Relaxed point defects in Cu2SiS3 (Cc)

Each is one defect in a periodic cell, named by the atoms that it adds and removes. Nearby atoms may have rearranged, and its site needn't be the most stable one. Unless it was free, the lattice is the bulk crystal's, which may come from another functional.

Si in place of one S atom (Cu16S23Si9, charge -2), relaxed in r2SCAN:
48
Lattice="-5.0807 5.5519 6.0114 -5.0807 -5.5519 6.0114 7.5344 5.5519 5.9096" pbc="T T T"
Cu -0.873 -0.95 3.01
S -1.935 0.932 3.691
S 1.291 2.658 3.787
Cu -1.914 0.95 5.98
Cu 1.247 2.68 6.033
Cu -5.002 2.765 6.058
Si 4.492 4.568 6.08
Si -4.944 -0.94 6.151
Si -1.841 4.707 6.186
S 6.509 4.628 6.61
S -2.925 -0.922 6.707
S -2.809 2.857 6.7
S 3.446 2.863 6.71
S 0.238 4.562 6.698
S 0.255 0.803 6.839
Cu -5.911 -2.755 8.985
Cu -2.901 -0.98 9.01
Cu -2.873 2.834 8.966
Cu 3.47 2.817 8.99
Cu 0.274 4.61 8.978
Si -2.731 6.533 8.969
Cu 0.309 8.346 8.998
Si 0.374 0.927 9.075
Si 3.57 6.498 9.063
Si -5.918 0.92 9.151
S 2.388 0.93 9.641
S -3.89 0.94 9.715
S -6.928 2.682 9.692
S -0.666 2.65 9.674
S -0.722 6.484 9.749
S 2.524 8.213 9.67
S -6.934 -0.885 9.84
S -0.702 -0.865 9.837
S 2.478 4.716 9.812
S -3.799 4.717 9.907
Cu 2.418 0.973 11.924
Cu -0.709 2.722 11.943
Cu -3.868 0.924 12.011
Cu -6.911 2.767 11.993
Cu -0.645 6.514 12.01
Si -3.703 4.579 12.101
S 1.483 2.931 12.624
Si -8.071 0.995 12.742
S -4.754 2.881 12.735
S -1.684 4.62 12.697
S -1.659 0.828 12.827
S 1.537 6.413 12.805
Cu -1.598 4.607 14.996

Si in place of one S atom (Cu16S23Si9, charge -1, atomic moments summing to 0.6 μB), relaxed in r2SCAN:
48
Lattice="-5.0807 5.5519 6.0114 -5.0807 -5.5519 6.0114 7.5344 5.5519 5.9096" pbc="T T T"
Cu -0.895 -0.964 3.017
S -1.939 0.929 3.691
S 1.282 2.661 3.808
Cu -1.9 0.952 5.973
Cu -5.005 2.754 6.048
Si -4.946 -0.926 6.136
Cu 1.255 2.71 6.056
Si 4.526 4.605 6.073
Si -1.824 4.649 6.157
S 6.564 4.647 6.618
S -2.931 -0.912 6.715
S -2.818 2.85 6.705
S 3.475 2.901 6.691
S 0.236 4.587 6.712
S 0.26 0.816 6.838
Cu -5.914 -2.763 8.994
Cu -2.897 -0.989 9.016
Cu -2.864 2.814 8.97
Cu 3.462 2.824 8.961
Cu 0.275 4.603 8.991
Cu 0.303 8.343 9.006
Si -5.908 0.903 9.14
Si 0.377 0.932 9.07
Si -2.748 6.514 9.061
Si 3.566 6.503 9.06
S 2.402 0.932 9.608
S -3.887 0.93 9.715
S -0.663 2.649 9.68
S -6.945 2.659 9.672
S 2.513 8.214 9.666
S -6.942 -0.894 9.838
S -0.688 -0.856 9.839
S 2.478 4.716 9.806
S -0.725 6.476 9.757
S -3.815 4.69 9.905
Cu 2.429 1.018 11.89
Cu -0.692 2.723 11.948
Cu -6.949 2.796 11.943
Cu -3.861 0.934 12.008
Cu -0.666 6.511 12.024
Si -3.731 4.575 12.109
S 1.495 2.937 12.637
S -4.796 2.868 12.738
S -1.707 4.602 12.691
S -1.653 0.838 12.824
Si -8.04 0.975 12.779
S 1.529 6.414 12.799
Cu -1.595 4.596 14.985

Si in place of one Cu atom (Cu15S24Si9, charge +3), loosely relaxed in r2SCAN:
48
Lattice="-5.0807 5.5519 6.0114 -5.0807 -5.5519 6.0114 7.5344 5.5519 5.9096" pbc="T T T"
Cu -0.896 -0.942 3.034
Cu -0.896 2.751 3.009
S -1.966 0.917 3.74
S 1.248 2.701 3.759
Si -5.056 -4.603 5.99
Cu -1.871 0.965 6.037
Cu -5.029 2.702 6.044
Cu 1.283 2.779 6.043
Si -1.796 4.517 6.029
Si 4.421 4.667 6.044
Si -4.851 -0.907 6.076
S 6.578 4.693 6.624
S -2.877 -0.953 6.721
S -2.86 2.869 6.742
S 3.516 2.894 6.685
S 0.184 4.644 6.697
S 0.328 0.861 6.898
Cu -2.882 -0.962 9.008
Cu -2.844 2.837 9.01
Cu 3.502 2.846 8.965
Cu 0.256 4.604 8.981
Si -5.869 0.93 9.124
Si 0.293 0.955 9.11
Si 3.546 6.517 9.084
Si -2.805 6.519 9.263
S -3.859 0.94 9.701
S 2.452 0.951 9.729
S -6.924 2.665 9.676
S -0.662 2.694 9.731
S -0.761 6.497 9.658
S 2.462 8.214 9.68
S -6.968 -0.884 9.818
S -0.689 -0.866 9.839
S 2.456 4.703 9.79
S -3.831 4.698 9.902
Cu -0.7 6.489 11.948
Cu -3.871 0.963 11.977
Cu -6.989 2.725 11.952
Cu -0.682 2.72 11.997
Si -3.726 4.574 12.157
S 1.571 2.791 12.634
S -4.815 2.874 12.712
S -1.691 4.615 12.731
S -8.032 0.862 12.772
S -1.689 0.867 12.846
S 1.501 6.332 12.779
Cu -4.791 2.811 14.969
Cu -1.632 4.58 15.015

Si in place of one Cu atom (Cu15S24Si9, charge +2, atomic moments summing to 0.6 μB), loosely relaxed in r2SCAN:
48
Lattice="-5.0807 5.5519 6.0114 -5.0807 -5.5519 6.0114 7.5344 5.5519 5.9096" pbc="T T T"
Cu -0.892 -0.954 3.008
Cu -0.893 2.768 2.998
S -1.966 0.917 3.709
S 1.28 2.649 3.727
Cu -1.937 0.944 5.982
Cu 1.298 2.725 5.997
Si 4.44 4.681 6.034
Si -4.894 -0.911 6.097
Cu -5.036 2.763 6.06
Si -1.747 4.544 6.14
S 6.564 4.749 6.583
S -2.911 -0.968 6.72
S -2.849 2.869 6.742
S 3.514 2.924 6.693
S 0.261 4.59 6.717
S 0.251 0.847 6.806
S -2.746 6.371 6.985
Cu -2.904 -0.974 9.005
Si 0.221 0.952 9.018
Cu -2.892 2.816 9.008
Cu 3.491 2.836 8.972
Cu 0.27 4.598 8.994
Si 3.544 6.517 9.075
Si -5.895 0.923 9.158
Si -2.696 6.487 9.241
S 2.321 0.951 9.548
S -3.883 0.922 9.726
S -6.938 2.669 9.717
S -0.707 2.688 9.694
S 2.481 8.219 9.69
S -0.721 -0.866 9.82
S 2.462 4.707 9.801
S -0.676 6.489 9.771
S -6.978 -0.871 9.89
S -3.816 4.702 9.901
Si 2.532 1.011 11.743
Cu -3.872 0.953 12.004
Cu -6.989 2.7 11.996
Cu -0.704 2.728 11.961
Cu -0.676 6.508 12.041
Si -3.737 4.575 12.136
S 1.523 2.829 12.616
S -4.803 2.874 12.73
S -1.707 4.616 12.722
S -1.691 0.877 12.839
S 1.512 6.371 12.811
Cu -4.778 2.817 14.99
Cu -1.628 4.59 15.013

One Cu vacancy (Cu31S48Si16, charge -1), relaxed in r2SCAN:
95
Lattice="3.8538 0 -11.9718 -12.615 0 0.1018 -6.3075 11.1038 0.0509" pbc="T T T"
Cu -2.408 0.973 -11.896
Cu -5.609 2.695 -11.863
Cu 0.804 2.718 -11.929
Cu -5.572 6.523 -11.874
Cu -8.707 8.277 -11.855
Cu -2.427 8.337 -11.881
Si -2.311 4.604 -11.769
Cu -11.879 6.522 -11.822
Si -8.646 4.581 -11.703
Si -5.42 10.149 -11.745
Si -11.781 10.186 -11.659
S -9.628 2.847 -11.193
S -3.398 2.904 -11.192
S -6.61 4.623 -11.166
S -0.281 4.605 -11.222
S -6.529 8.456 -11.164
S -3.424 10.263 -11.241
S -0.24 0.834 -11.054
S -12.84 8.457 -11.108
S -9.746 10.17 -11.134
S -6.589 0.816 -10.981
S -9.711 6.398 -10.972
S -3.393 6.402 -11.028
Cu -3.396 10.146 -8.978
Cu -9.685 2.845 -8.944
Cu -3.365 2.837 -8.919
Cu -6.545 4.576 -8.886
Cu -0.223 4.583 -8.937
Cu -6.511 8.389 -8.894
Cu -9.678 10.14 -8.853
Si -6.412 0.941 -8.79
Si -0.112 0.946 -8.827
Si -3.276 6.5 -8.79
Cu -12.833 8.398 -8.838
Si -9.586 6.499 -8.741
S 1.908 0.946 -8.258
S -4.399 0.939 -8.189
S -7.501 2.635 -8.179
S -1.186 2.649 -8.222
S -7.562 6.492 -8.177
S -1.253 6.489 -8.227
S -4.333 8.212 -8.198
S -10.652 8.205 -8.138
S -10.669 4.709 -7.986
S -4.372 4.718 -8.032
S -13.838 10.279 -7.959
S -7.512 10.27 -8.005
Cu -1.183 2.708 -5.95
Cu -10.663 0.967 -5.873
Cu -4.355 0.97 -5.914
Cu -7.501 2.709 -5.912
Cu -7.509 6.52 -5.894
Cu -10.647 8.268 -5.87
Cu -4.346 8.275 -5.926
Si -4.245 4.609 -5.792
Cu -13.813 6.521 -5.842
Si -7.4 10.173 -5.763
Si -10.554 4.602 -5.742
Si -13.713 10.162 -5.725
S -5.32 2.906 -5.198
S -8.53 4.612 -5.177
S -2.221 4.611 -5.233
S -8.463 8.458 -5.176
S -11.69 10.168 -5.154
S -5.378 10.17 -5.191
S -2.194 0.834 -5.063
S -11.622 2.898 -5.137
S -14.778 8.454 -5.122
S -8.495 0.834 -5.008
S -11.645 6.383 -4.987
S -5.339 6.388 -5.037
Cu -11.633 2.774 -2.86
Cu -5.295 2.835 -2.925
Cu -8.477 4.579 -2.891
Cu -2.157 4.575 -2.945
Cu -8.453 8.399 -2.901
Cu -11.622 10.135 -2.869
Cu -5.354 10.163 -2.9
Si -8.373 0.941 -2.76
Si -2.017 0.937 -2.808
Si -5.208 6.501 -2.79
Cu -14.772 8.404 -2.848
Si -11.521 6.487 -2.739
S -6.345 0.937 -2.211
S -0.061 0.929 -2.177
S -9.441 2.646 -2.17
S -3.121 2.639 -2.238
S -9.493 6.494 -2.19
S -3.181 6.489 -2.24
S -12.59 8.198 -2.155
S -6.276 8.201 -2.19
S -12.602 4.711 -1.988
S -6.302 4.719 -2.04
S -9.464 10.273 -2.018
S -15.775 10.277 -1.944
